Relaxed point defects in BaSm2PtO5 (P4/mbm)

Each is one defect in a periodic cell, named by the atoms that it adds and removes. Nearby atoms may have rearranged, and its site needn't be the most stable one. Unless it was free, the lattice is the bulk crystal's, which may come from another functional.

One O vacancy (Ba8O39Pt8Sm16, charge +1, atomic moments summing to 0.4 μB), loosely relaxed in r2SCAN:
71
Lattice="6.6833 6.6833 -5.9154 6.6833 -6.6833 -5.9154 -6.6833 6.6833 -5.9154" pbc="T T T"
Sm 7.9 4.424 -14.789
Sm 4.424 5.466 -14.79
O 7.63 2.401 -13.351
O 5.821 4.34 -13.37
O 2.401 5.737 -13.351
O 4.34 7.545 -13.372
Pt 3.33 0.012 -11.825
Ba 3.342 3.341 -11.832
Pt 6.696 3.354 -11.84
Pt 3.355 6.67 -11.84
Pt 0.013 10.036 -11.825
O 2.344 -0.862 -10.293
O 9.085 -0.946 -10.314
O 4.283 0.946 -10.314
O 11.023 0.862 -10.294
O 0.863 2.343 -10.294
O 7.612 2.398 -10.318
O -0.945 4.282 -10.314
O 5.752 4.275 -10.317
O 2.399 5.755 -10.318
O 4.276 7.615 -10.318
O 0.947 9.084 -10.315
O -0.863 11.021 -10.294
O 3.343 -3.319 -8.875
Sm 7.811 -2.182 -8.874
Sm 4.507 -1.144 -8.875
O 6.684 0 -8.875
Sm 8.86 1.144 -8.875
Sm 2.26 1.216 -8.875
Sm 5.557 2.181 -8.876
Sm -1.217 2.259 -8.876
O 3.319 3.342 -8.875
O 10.024 3.318 -8.875
Sm 1.145 4.506 -8.874
Sm 7.845 4.502 -8.874
Sm 4.503 5.522 -8.875
Sm -2.182 5.556 -8.876
O 0 6.683 -8.876
Sm 2.183 7.81 -8.875
Sm -1.144 8.86 -8.875
O -3.319 10.024 -8.874
O 2.344 -0.863 -7.455
O 0.862 2.343 -7.456
O 7.615 -4.276 -7.432
O 5.756 -2.398 -7.431
O 4.283 0.946 -7.436
O 7.612 2.398 -7.432
O -0.946 4.283 -7.435
O 5.751 4.274 -7.432
O -4.275 5.751 -7.432
O 2.398 5.755 -7.431
O -2.398 7.61 -7.432
O 4.275 7.614 -7.433
Pt 6.671 -3.354 -5.91
Ba 3.342 -3.342 -5.917
Ba 0.001 0 -5.881
Pt 3.33 0.013 -5.924
Ba 6.684 -0.001 -5.917
Ba -3.342 3.341 -5.917
Pt -0.012 3.329 -5.924
Ba 3.342 3.341 -5.917
Ba 0.001 6.683 -5.917
Pt 3.354 6.67 -5.91
O 2.409 -0.932 -4.401
O 4.286 0.928 -4.403
O 0.932 2.408 -4.402
O -0.928 4.285 -4.402
O 0 -0.001 -2.959
Sm 2.182 1.161 -2.959
Sm -1.161 2.181 -2.96
Ba 0 0 -0.037

One Sm vacancy (Ba8O40Pt8Sm15, charge -3), relaxed in r2SCAN:
71
Lattice="6.6833 6.6833 -5.9154 6.6833 -6.6833 -5.9154 -6.6833 6.6833 -5.9154" pbc="T T T"
Sm 7.868 4.486 -14.787
Sm 4.532 5.573 -14.788
O 6.703 6.632 -14.787
O 4.316 7.659 -13.403
O 7.624 2.411 -13.348
O 5.752 4.288 -13.341
O 2.43 5.768 -13.344
Pt 3.346 0.004 -11.83
Pt 10.064 0.039 -11.816
Pt 6.671 3.328 -11.83
Ba 10.012 3.345 -11.822
Pt 3.381 6.722 -11.846
Ba 6.687 6.671 -11.841
Ba 3.33 10.027 -11.84
Ba 0.004 13.353 -11.822
Ba 3.236 3.394 -11.688
Ba 0.053 6.577 -11.685
O 0.887 2.216 -10.428
O -1.126 4.228 -10.429
O 2.425 -0.948 -10.313
O 9.114 -0.913 -10.316
O 4.315 0.897 -10.318
O 11.001 0.976 -10.26
O 7.63 2.408 -10.32
O 5.756 4.283 -10.313
O 2.456 5.796 -10.336
O 4.301 7.645 -10.327
O 0.941 9.096 -10.313
O -0.931 10.973 -10.319
O 3.353 -3.337 -8.874
O 10.011 -3.307 -8.872
Sm 7.865 -2.16 -8.872
Sm 4.507 -1.145 -8.873
O 6.719 -0.016 -8.871
Sm 2.179 1.238 -8.873
Sm 8.915 1.191 -8.872
Sm 5.575 2.14 -8.874
Sm -1.022 2.317 -8.872
O 3.503 3.222 -8.874
O 9.971 3.363 -8.873
Sm 7.828 4.525 -8.872
Sm -2.104 5.518 -8.872
Sm 4.385 5.455 -8.874
O -0.119 6.843 -8.873
Sm 2.115 7.727 -8.873
Sm -1.2 8.915 -8.874
O 7.644 -4.261 -7.439
O 5.763 -2.384 -7.44
O 2.426 -0.95 -7.43
O 4.311 0.9 -7.429
O 7.629 2.41 -7.426
O 5.753 4.282 -7.432
O -4.292 5.769 -7.431
O 2.455 5.796 -7.41
O 4.298 7.644 -7.421
O -2.442 7.653 -7.428
O 0.888 2.215 -7.316
O -1.127 4.226 -7.316
Ba 3.235 3.393 -6.059
Ba 0.052 6.575 -6.061
Pt 6.644 -3.381 -5.936
Pt 3.347 0.004 -5.915
Pt -0.038 3.303 -5.893
Pt 6.67 3.329 -5.915
O 2.394 -0.915 -4.397
O 4.242 0.971 -4.403
O 0.961 2.423 -4.39
O -0.919 4.301 -4.391
O 0.003 0.013 -2.957
Sm 2.198 1.166 -2.957
Sm -1.166 2.175 -2.958

One interstitial O atom (Ba8O41Pt8Sm16, charge -2), loosely relaxed in r2SCAN:
73
Lattice="6.6833 6.6833 -5.9154 6.6833 -6.6833 -5.9154 -6.6833 6.6833 -5.9154" pbc="T T T"
O 6.706 6.657 -14.881
Sm 7.865 4.501 -14.813
Sm 4.504 5.512 -14.799
O 3.343 3.339 -14.748
O 3.316 10.02 -14.728
O 5.79 4.298 -13.357
O 7.611 2.406 -13.348
O 2.41 5.751 -13.327
O 4.324 7.536 -13.318
Ba 3.311 3.343 -11.855
Pt 10.033 -0.01 -11.802
Pt 6.69 3.344 -11.83
Pt 3.347 6.67 -11.802
O 2.006 1.329 -11.306
O 2.572 -1.175 -10.359
O 4.51 0.767 -10.356
O -1.135 4.464 -10.426
O 9.112 -0.966 -10.295
O 10.899 0.961 -10.273
O 7.617 2.397 -10.305
O 5.788 4.3 -10.31
O 2.376 5.808 -10.27
O 4.308 7.591 -10.297
O 0.935 9.08 -10.305
O -0.957 10.92 -10.31
O 0.6 2.739 -10.025
Sm 2.129 1.211 -9.135
O 3.367 3.316 -8.965
Sm 4.489 -1.152 -8.88
Sm 5.521 2.156 -8.898
Sm 7.839 4.491 -8.86
Sm 4.508 5.516 -8.882
Sm -1.156 8.865 -8.864
Sm 7.829 -2.183 -8.849
O 6.749 -0.014 -8.828
Sm 8.855 1.134 -8.847
Sm -1.223 2.209 -8.82
Sm 1.128 4.56 -8.818
Sm -2.21 5.548 -8.789
O -0.004 6.7 -8.811
Sm 2.203 7.848 -8.846
O 3.346 9.952 -8.829
O 7.501 -4.158 -7.489
O -0.871 4.204 -7.484
O 5.704 -2.374 -7.441
O 2.419 -0.971 -7.437
O 4.31 0.917 -7.436
O 0.984 2.357 -7.4
O 7.61 2.404 -7.432
O 5.727 4.232 -7.442
O -4.286 5.737 -7.447
O 2.484 5.694 -7.4
O -2.403 7.627 -7.447
O 4.268 7.608 -7.415
Pt -3.146 6.484 -5.95
Ba 3.323 -3.314 -5.898
Pt 6.584 -3.247 -5.874
Ba 0.059 0.003 -5.945
Pt 3.34 -0.004 -5.923
Ba 6.651 0.014 -5.899
Ba -3.31 3.327 -5.882
Pt 0.034 3.302 -5.909
Ba 3.333 3.277 -5.946
Pt 6.677 3.329 -5.914
Ba 0.009 6.648 -5.884
O 2.382 -0.922 -4.396
O 4.261 0.952 -4.397
O 0.971 2.368 -4.401
O -0.882 4.216 -4.344
O 0.002 -0.001 -2.914
Sm 2.161 1.176 -2.863
Sm -1.163 2.191 -2.932
Ba -0.007 0.023 -0.023

One interstitial Ba atom (Ba9O40Pt8Sm16, charge +2), loosely relaxed in r2SCAN:
73
Lattice="6.6833 6.6833 -5.9154 6.6833 -6.6833 -5.9154 -6.6833 6.6833 -5.9154" pbc="T T T"
Sm 7.917 4.53 -14.872
Sm 4.519 5.538 -14.806
O 10.053 3.285 -14.727
O 3.355 3.362 -14.733
O 7.634 2.44 -13.378
O 5.828 4.368 -13.373
O 2.461 5.76 -13.346
O 4.385 7.537 -13.344
Ba 3.556 3.573 -11.982
Pt 6.724 3.369 -11.862
Ba 6.77 0.034 -11.796
Pt 9.912 0.028 -11.801
Pt -0.062 3.46 -11.775
Ba 0.013 6.717 -11.838
Pt 3.38 6.692 -11.824
Ba 3.36 9.923 -11.84
Ba 6.665 6.679 -11.717
Ba 1.659 1.086 -11.212
O 2.7 -1.252 -10.46
O -1.119 4.479 -10.467
O 4.413 0.817 -10.381
O 5.769 4.298 -10.355
O -1.015 10.887 -10.356
O 9.093 -0.973 -10.283
O 10.9 0.929 -10.287
O 7.62 2.403 -10.334
O 2.408 5.788 -10.305
O 4.323 7.592 -10.3
O 0.977 9.127 -10.339
O 0.7 2.816 -9.989
O 0.222 0.047 -9.199
O 3.337 3.245 -8.955
Sm 4.417 5.442 -8.986
Sm 4.518 -1.161 -8.881
Sm 8.867 1.141 -8.87
Sm 5.557 2.139 -8.921
Sm -1.233 2.236 -8.855
O 10.02 3.331 -8.876
Sm 7.875 4.463 -8.875
Sm -2.198 5.56 -8.88
O 0 6.737 -8.888
Sm 2.215 7.883 -8.875
Sm -1.101 8.868 -8.881
Sm 7.82 -2.169 -8.827
O 6.741 0.001 -8.842
Sm 1.076 4.663 -8.801
O 6.662 6.637 -8.789
Sm 2.262 1.272 -8.353
O 5.768 -2.432 -7.455
O 5.644 4.114 -7.493
O -4.186 5.732 -7.477
O 2.446 -0.958 -7.427
O 4.374 0.916 -7.376
O 7.651 2.405 -7.44
O -0.921 4.261 -7.445
O 2.416 5.706 -7.387
O -2.349 7.649 -7.447
O 4.179 7.596 -7.44
O 7.634 -4.261 -7.336
O 0.875 2.376 -7.264
Ba 6.042 6.249 -6.199
Pt -2.923 6.365 -6.024
Ba 3.318 -3.315 -5.936
Pt 3.343 0.014 -5.887
Pt 6.665 3.28 -5.944
Pt -0.032 3.368 -5.84
Ba 3.316 3.364 -5.768
O 2.361 -0.894 -4.4
O 4.227 0.977 -4.376
O 0.907 2.417 -4.337
O -0.913 4.279 -4.313
Sm 2.187 1.171 -2.963
Sm -1.181 2.193 -2.921

One interstitial Ba atom (Ba9O40Pt8Sm16, charge +1, atomic moments summing to 0.9 μB), loosely relaxed in r2SCAN:
73
Lattice="6.6833 6.6833 -5.9154 6.6833 -6.6833 -5.9154 -6.6833 6.6833 -5.9154" pbc="T T T"
Sm 7.937 4.527 -14.89
Sm 4.498 5.514 -14.795
O 3.334 10.021 -14.76
O 10.057 3.272 -14.653
O 3.363 3.365 -14.714
O 7.615 2.449 -13.366
O 5.814 4.386 -13.356
O 2.431 5.776 -13.351
O 4.4 7.527 -13.378
Ba 3.518 3.574 -11.927
Ba 3.369 9.862 -11.882
Ba 6.814 0.066 -11.801
Pt 9.886 0.051 -11.8
Pt -0.002 3.4 -11.775
Pt 6.7 3.377 -11.85
Ba -0.009 6.694 -11.819
Pt 3.382 6.694 -11.841
Ba 6.67 6.687 -11.747
Ba 1.823 0.902 -11.434
O 2.787 -1.385 -10.461
O -1.044 4.333 -10.365
O -1.039 10.88 -10.362
O 9.08 -0.962 -10.281
O 10.892 0.931 -10.287
O 7.61 2.408 -10.333
O 5.711 4.284 -10.342
O 2.414 5.791 -10.32
O 4.297 7.622 -10.313
O 0.968 9.12 -10.324
O 4.06 1.065 -10.124
O 0.915 2.718 -10.073
O 0.237 0.02 -9.3
Sm 4.419 5.492 -8.952
Sm 4.527 -1.133 -8.89
O 6.686 0.03 -8.889
Sm 8.871 1.164 -8.874
Sm -1.147 2.207 -8.92
Sm 5.544 2.179 -8.876
Sm 7.845 4.493 -8.873
O -0.02 6.72 -8.927
Sm 2.201 7.886 -8.868
Sm -1.117 8.855 -8.864
Sm 7.818 -2.178 -8.836
Sm 1.093 4.621 -8.823
Sm -2.218 5.529 -8.845
O 6.606 6.667 -8.829
O 3.304 3.424 -8.689
Sm 2.292 1.314 -8.478
O -4.339 5.856 -7.56
O 2.437 -0.903 -7.466
O -0.888 4.217 -7.48
O 5.711 4.161 -7.487
O 7.656 -4.219 -7.403
O 5.766 -2.413 -7.401
O 7.675 2.387 -7.406
O 2.315 5.814 -7.392
O -2.316 7.634 -7.407
O 4.172 7.597 -7.435
O 4.373 0.979 -7.314
O 0.825 2.312 -7.292
Ba 5.999 6.286 -6.118
Pt -2.689 6.172 -6.005
Ba 3.329 -3.288 -5.935
Pt 3.328 0.021 -5.895
Pt 6.681 3.288 -5.931
Pt -0.027 3.351 -5.857
Ba 3.314 3.361 -5.814
O 2.33 -0.936 -4.451
O 4.214 0.952 -4.364
O 0.927 2.409 -4.369
O -0.876 4.244 -4.28
Sm 2.189 1.158 -3.009
Sm -1.18 2.198 -2.917

One interstitial Sm atom (Ba8O40Pt8Sm17, charge +3), loosely relaxed in r2SCAN:
73
Lattice="6.6833 6.6833 -5.9154 6.6833 -6.6833 -5.9154 -6.6833 6.6833 -5.9154" pbc="T T T"
Sm 7.906 4.518 -14.858
Sm 4.472 5.512 -14.804
O 3.298 3.375 -14.706
O 7.638 2.446 -13.385
O 5.833 4.377 -13.396
O 2.401 5.787 -13.374
O 4.388 7.531 -13.38
Ba 3.476 3.489 -11.956
Pt 6.703 3.366 -11.874
Pt 3.37 6.681 -11.857
Ba 3.349 9.952 -11.874
Ba 6.744 0.047 -11.846
Pt 9.926 0.054 -11.818
Ba 0.047 6.694 -11.842
Pt 0.029 3.312 -11.74
Ba 6.658 6.665 -11.721
Sm 1.553 0.911 -10.964
O 2.598 -1.187 -10.5
O 5.707 4.25 -10.367
O -0.989 4.396 -10.437
O -1.009 10.916 -10.369
O 9.077 -0.941 -10.315
O 10.956 0.894 -10.295
O 3.958 1.033 -10.284
O 7.605 2.414 -10.342
O 2.415 5.758 -10.33
O 4.297 7.604 -10.339
O 0.965 9.14 -10.337
O 0.967 2.742 -10.015
O 0.294 0.103 -9.294
Sm 4.417 5.451 -9.002
Sm 7.791 -2.117 -8.889
Sm 4.489 -1.174 -8.866
O 6.648 0.011 -8.945
Sm 8.89 1.17 -8.901
Sm -1.191 2.226 -8.875
Sm 5.558 2.164 -8.902
O 10.056 3.299 -8.927
Sm 7.884 4.459 -8.91
Sm -2.16 5.548 -8.925
O 6.664 6.619 -8.871
O 0 6.737 -8.932
Sm 2.199 7.884 -8.898
Sm -1.098 8.874 -8.893
O 3.369 -3.352 -8.837
Sm 1.099 4.657 -8.789
O 3.352 3.363 -8.678
Sm 2.367 1.356 -8.252
O 5.859 -2.565 -7.453
O 5.736 4.149 -7.533
O -4.097 5.679 -7.52
O 4.186 7.614 -7.466
O 2.451 -0.941 -7.427
O 7.662 2.393 -7.448
O -0.921 4.284 -7.43
O 2.329 5.826 -7.395
O -2.311 7.649 -7.448
O 4.445 0.899 -7.338
O 0.808 2.339 -7.242
O 7.716 -4.671 -7.053
Ba 6.077 6.303 -6.297
Pt 6.68 3.296 -5.954
Pt -3.039 6.489 -6.022
Ba 3.344 -3.33 -5.947
Pt 3.372 0.002 -5.875
Pt -0.056 3.38 -5.825
Ba 3.334 3.405 -5.741
O 2.385 -0.912 -4.412
O 4.225 0.978 -4.364
O -0.972 4.334 -4.351
O 0.877 2.459 -4.271
Sm -1.2 2.179 -2.98
Sm 2.185 1.149 -2.93

One interstitial Sm atom (Ba8O40Pt8Sm17, charge +2, atomic moments summing to 0.9 μB), loosely relaxed in r2SCAN:
73
Lattice="6.6833 6.6833 -5.9154 6.6833 -6.6833 -5.9154 -6.6833 6.6833 -5.9154" pbc="T T T"
Sm 7.94 4.532 -14.896
Sm 4.448 5.488 -14.795
O 3.341 3.375 -14.699
O 7.618 2.444 -13.373
O 5.847 4.407 -13.388
O 2.397 5.791 -13.372
O 4.4 7.521 -13.403
Pt 6.689 3.374 -11.861
Ba 3.478 3.524 -11.915
Pt 3.375 6.682 -11.865
Ba 3.351 9.865 -11.876
Ba 6.8 0.051 -11.828
Pt 9.895 0.054 -11.809
Pt 0.055 3.303 -11.753
Ba 0.024 6.684 -11.846
Ba 6.655 6.668 -11.708
Sm 1.843 0.784 -11.204
O 2.784 -1.304 -10.489
O -0.998 4.27 -10.367
O -1.025 10.933 -10.371
O 9.062 -0.96 -10.298
O 10.918 0.902 -10.28
O 7.595 2.421 -10.333
O 5.69 4.252 -10.337
O 2.437 5.744 -10.343
O 4.262 7.628 -10.335
O 0.962 9.147 -10.326
O 3.835 1.243 -10.171
O 1.086 2.659 -10.124
O 0.462 0.069 -9.482
O 0.007 6.711 -9.011
Sm 7.805 -2.169 -8.855
Sm 4.51 -1.172 -8.874
O 6.644 0.034 -8.937
Sm 8.858 1.179 -8.887
Sm -1.154 2.221 -8.924
Sm 5.512 2.183 -8.891
Sm -2.143 5.544 -8.922
Sm 4.415 5.492 -8.948
O 6.565 6.663 -8.91
Sm 2.184 7.877 -8.891
Sm -1.099 8.868 -8.893
O 3.377 -3.374 -8.78
O -3.344 3.373 -8.81
Sm 7.836 4.507 -8.843
Sm 1.13 4.594 -8.827
O 3.285 3.455 -8.524
Sm 2.317 1.335 -8.341
O 5.74 4.178 -7.507
O -0.865 4.264 -7.467
O -2.301 7.532 -7.544
O 5.833 -2.526 -7.426
O 2.419 -0.941 -7.418
O 7.651 2.379 -7.413
O 2.274 5.88 -7.409
O 4.163 7.625 -7.442
O 4.406 0.888 -7.339
O 0.706 2.26 -7.296
O -4.656 6 -7.311
O 7.807 -4.467 -7.159
Ba 6.066 6.369 -6.203
Pt -2.777 6.182 -6.122
Ba 3.329 -3.315 -5.952
Pt 3.353 -0.002 -5.87
Pt 6.671 3.304 -5.939
Pt -0.047 3.355 -5.849
Ba 3.337 3.389 -5.761
O 2.392 -0.901 -4.353
O 4.241 0.998 -4.403
O 0.894 2.431 -4.31
O -0.885 4.304 -4.311
Sm 2.195 1.158 -2.951
Sm -1.199 2.181 -2.965

One interstitial Pt atom (Ba8O40Pt9Sm16, charge +2), loosely relaxed in r2SCAN:
73
Lattice="6.6833 6.6833 -5.9154 6.6833 -6.6833 -5.9154 -6.6833 6.6833 -5.9154" pbc="T T T"
O 3.344 3.343 -14.756
Sm 4.492 5.515 -14.784
O 10.016 3.334 -14.748
Sm 7.886 4.44 -14.743
O 7.627 2.419 -13.37
O 5.8 4.314 -13.369
O 2.426 5.719 -13.355
O 4.302 7.574 -13.36
Pt 6.695 3.346 -11.855
Ba 10.028 3.332 -11.851
Ba 3.322 9.939 -11.888
Ba 6.703 0.014 -11.806
Pt 9.951 0.023 -11.84
Pt -0.019 3.291 -11.812
Ba 3.323 3.315 -11.829
Ba 0.044 6.688 -11.832
Pt 3.344 6.652 -11.847
Ba 6.652 6.691 -11.79
O 2.535 -1.261 -10.501
Pt 1.426 0.386 -10.352
O 5.73 4.249 -10.354
O 9.105 -0.966 -10.311
O 4.349 0.841 -10.306
O 10.925 0.929 -10.318
O 7.622 2.402 -10.33
O -0.927 4.276 -10.303
O 2.389 5.721 -10.331
O 4.241 7.625 -10.338
O 0.917 9.116 -10.313
O -0.965 10.95 -10.332
O 0.842 2.353 -10.229
Sm 4.437 5.486 -8.991
O 6.641 6.674 -8.989
O 6.736 0.002 -8.864
O 0.036 0.056 -8.864
Sm 8.878 1.134 -8.886
Sm -1.218 2.221 -8.884
Sm 5.63 2.165 -8.901
O 3.373 3.381 -8.855
Sm 7.868 4.477 -8.928
Sm -2.199 5.537 -8.9
O -0.031 6.694 -8.872
Sm 2.174 7.84 -8.889
Sm -1.147 8.874 -8.862
Sm 7.819 -2.18 -8.837
Sm 4.521 -1.139 -8.834
Sm 1.08 4.576 -8.848
Sm 2.464 1.468 -8.258
O 5.762 4.232 -7.517
O -4.253 5.804 -7.505
O 4.168 7.635 -7.488
O 7.552 -4.333 -7.435
O 5.773 -2.399 -7.392
O 2.494 -0.916 -7.445
O 7.655 2.416 -7.44
O 0.824 2.544 -7.393
O -1.028 4.35 -7.374
O 2.358 5.753 -7.434
O -2.408 7.663 -7.364
O 4.49 0.947 -7.306
Ba 6.295 6.57 -6.407
Pt -3.292 6.643 -5.961
Pt 3.39 0.012 -5.875
Pt 6.683 3.347 -5.938
Pt -0.066 3.418 -5.869
Ba 3.38 3.466 -5.726
O 2.381 -0.922 -4.444
O 0.931 2.462 -4.407
O 4.24 0.949 -4.338
O -0.973 4.302 -4.332
O 3.333 -3.332 -2.984
Sm 2.149 1.183 -2.978
Sm -1.216 2.233 -3.02

One interstitial Pt atom (Ba8O40Pt9Sm16, charge +1, atomic moments summing to 0.9 μB), loosely relaxed in r2SCAN:
73
Lattice="6.6833 6.6833 -5.9154 6.6833 -6.6833 -5.9154 -6.6833 6.6833 -5.9154" pbc="T T T"
O 10.02 3.331 -14.754
Sm 7.868 4.493 -14.768
Sm 4.497 5.523 -14.756
O 6.633 6.695 -14.633
O 7.634 2.424 -13.37
O 5.755 4.259 -13.358
O 2.419 5.714 -13.345
O 4.247 7.61 -13.35
Pt 6.694 3.336 -11.852
Ba 3.323 9.956 -11.887
Ba 6.695 0.01 -11.818
Pt 9.95 0.023 -11.841
Ba 3.307 3.261 -11.821
Ba 0.034 6.686 -11.835
Pt 3.333 6.652 -11.839
Ba 6.645 6.682 -11.8
O 2.564 -1.259 -10.485
Pt 1.414 0.43 -10.363
O 5.732 4.247 -10.351
O 9.105 -0.964 -10.311
O 4.414 0.835 -10.336
O 10.921 0.933 -10.319
O 7.637 2.409 -10.325
O -0.946 4.307 -10.315
O 2.395 5.71 -10.324
O 4.24 7.623 -10.334
O 0.918 9.125 -10.315
O -0.976 10.958 -10.334
O 0.833 2.426 -10.217
Sm 4.435 5.48 -8.985
O 6.637 6.675 -8.984
O 10.009 -3.342 -8.859
Sm 4.509 -1.14 -8.866
O 6.749 0.005 -8.857
Sm 8.881 1.138 -8.884
Sm -1.202 2.197 -8.881
Sm 5.631 2.16 -8.905
O 3.386 3.363 -8.863
Sm 7.871 4.481 -8.925
Sm 1.078 4.567 -8.858
Sm -2.197 5.543 -8.875
O -0.014 6.696 -8.877
Sm 2.177 7.852 -8.891
Sm -1.142 8.879 -8.865
Sm 7.818 -2.18 -8.835
Sm 2.455 1.447 -8.271
O 5.761 4.235 -7.515
O -4.259 5.797 -7.51
O 4.171 7.636 -7.485
O 7.542 -4.319 -7.434
O 5.756 -2.391 -7.412
O 2.503 -0.932 -7.439
O 7.655 2.422 -7.437
O 0.844 2.538 -7.387
O -0.997 4.321 -7.398
O 2.37 5.743 -7.439
O -2.391 7.673 -7.415
O 4.492 0.935 -7.317
Ba 6.311 6.573 -6.4
Pt -3.237 6.614 -5.98
Pt 6.649 -3.36 -5.9
Ba 3.342 -3.341 -5.942
Pt 3.394 0.008 -5.878
Pt -0.054 3.405 -5.871
Pt 6.677 3.35 -5.937
Ba 3.377 3.459 -5.731
O 2.38 -0.917 -4.444
O 0.934 2.451 -4.405
O 4.245 0.954 -4.349
O -0.952 4.29 -4.328
O 3.336 -3.326 -2.983
Sm 2.158 1.184 -2.964
Sm -1.214 2.234 -3.015

O in place of one Ba atom (Ba7O41Pt8Sm16, charge -2), loosely relaxed in r2SCAN:
72
Lattice="6.6833 6.6833 -5.9154 6.6833 -6.6833 -5.9154 -6.6833 6.6833 -5.9154" pbc="T T T"
Sm 7.829 4.517 -14.876
Sm 4.517 5.483 -14.853
O 6.705 6.656 -14.743
O 7.618 2.411 -13.361
O 4.257 7.582 -13.388
O 5.749 4.261 -13.35
O 2.367 5.683 -13.312
Ba 9.949 3.294 -11.85
Pt 0.119 3.387 -11.852
Ba 6.681 6.674 -11.853
Ba 3.425 3.326 -11.823
Pt 6.677 3.327 -11.831
Ba 0.004 6.733 -11.815
Pt 3.348 6.658 -11.842
Pt 0.021 10.027 -11.835
O 9.067 -1.074 -10.389
O -0.757 4.433 -10.368
O 4.31 7.629 -10.355
O 2.539 -1.014 -10.291
O 4.272 0.933 -10.333
O 7.604 2.4 -10.297
O 1.158 2.582 -10.339
O 5.742 4.268 -10.318
O 2.437 5.737 -10.305
O 0.987 9.103 -10.331
O -0.975 10.82 -10.286
O 10.738 0.77 -10.183
Sm 2.171 1.11 -8.957
Sm -1.141 2.093 -9.048
Sm 7.859 -2.229 -8.94
Sm 4.509 -1.203 -8.878
O 6.694 -0.028 -8.886
Sm 8.849 1.124 -8.854
Sm 5.521 2.168 -8.884
Sm 1.189 4.467 -8.851
Sm -2.16 5.478 -8.902
O 6.697 6.665 -8.933
Sm 2.187 7.824 -8.886
Sm -1.153 8.843 -8.864
O -3.333 9.979 -8.874
O 3.395 3.308 -8.848
Sm 7.832 4.515 -8.813
Sm 4.533 5.511 -8.799
O 0.016 6.71 -8.842
O 7.711 -4.174 -7.46
O 2.413 -0.971 -7.453
O 0.974 2.373 -7.462
O -0.899 4.244 -7.456
O 5.734 4.152 -7.473
O -4.14 5.662 -7.478
O 4.125 7.566 -7.523
O 5.795 -2.436 -7.429
O 4.291 0.875 -7.449
O 7.689 2.435 -7.42
O 2.416 5.679 -7.441
O -2.414 7.609 -7.435
Pt 3.346 -0.049 -5.927
Ba -3.281 3.312 -5.935
Pt 0.032 3.296 -5.936
Ba 3.368 3.276 -5.93
Pt -3.331 6.645 -5.927
Ba 0.001 6.649 -5.938
Pt 3.319 6.613 -5.931
O 5.499 -4.616 -5.405
O 2.397 -0.961 -4.405
O 4.281 0.887 -4.401
O 0.966 2.355 -4.412
O -0.911 4.216 -4.401
O 3.403 -3.365 -3.044
Sm 2.178 1.102 -2.908
Sm -1.147 2.093 -2.868
O -3.305 3.315 -2.944

O in place of one Ba atom (Ba7O41Pt8Sm16, charge -4), loosely relaxed in r2SCAN:
72
Lattice="6.6833 6.6833 -5.9154 6.6833 -6.6833 -5.9154 -6.6833 6.6833 -5.9154" pbc="T T T"
Sm 4.985 5.853 -15.04
Sm 7.985 4.309 -14.759
O 7.016 6.137 -14.064
O 5.552 4.064 -13.396
O 2.347 5.793 -13.359
O 4.313 7.661 -13.427
O 7.647 2.359 -13.329
Pt 6.636 3.332 -11.853
Ba 10.011 3.318 -11.852
Ba 3.364 3.427 -11.92
Pt 3.373 6.718 -11.89
Pt 0.029 10.007 -11.842
O 1.251 2.806 -10.451
O 9.008 -0.984 -10.442
O -0.963 4.336 -10.389
O 5.701 4.316 -10.365
O 4.349 7.606 -10.368
O 0.949 9.016 -10.352
O 2.485 -1.08 -10.333
O 4.209 0.95 -10.33
O 10.539 1.132 -10.309
O 7.574 2.474 -10.276
O 2.451 5.801 -10.341
O -0.933 10.831 -10.307
O -0.334 0.704 -10.112
Sm 1.703 0.947 -9.244
Sm -1.301 2.373 -9.042
O 3.382 9.905 -9.004
Sm 7.928 -2.211 -8.935
Sm 4.535 -1.115 -8.927
O 6.676 -0.006 -8.949
Sm 8.788 1.094 -8.867
Sm 5.41 2.208 -8.89
Sm 1.22 4.476 -8.892
Sm -2.194 5.593 -8.918
O -0.005 6.69 -8.896
O 6.686 6.677 -8.894
Sm 2.197 7.78 -8.922
Sm -1.221 8.907 -8.898
O 3.417 3.432 -8.796
Sm 7.828 4.499 -8.822
Sm 4.559 5.545 -8.779
O 0.836 2.387 -7.617
O 7.659 -4.15 -7.508
O 5.662 -2.472 -7.511
O 5.764 4.185 -7.466
O -0.924 4.361 -7.459
O -4.172 5.708 -7.49
O 2.448 5.718 -7.473
O 4.162 7.677 -7.487
O 2.762 -1.217 -7.444
O 4.453 0.873 -7.354
O 7.674 2.414 -7.427
O -2.438 7.635 -7.425
Pt 6.715 -3.269 -5.99
Pt 0.004 3.316 -6.007
Pt 3.287 6.708 -5.954
Pt 3.387 -0.063 -5.933
Ba 6.702 0.007 -5.944
Ba -3.314 3.343 -5.939
Ba 3.347 3.287 -5.928
Pt -3.367 6.658 -5.93
Ba -0.016 6.676 -5.945
Ba 0.005 0.022 -5.764
O 0.92 2.33 -4.493
O -0.88 4.247 -4.453
O 2.351 -0.942 -4.433
O 4.208 0.941 -4.392
O 3.247 3.23 -3.068
O 3.311 -3.237 -2.973
Sm 2.13 1.132 -2.902
Sm -1.147 2.17 -2.91
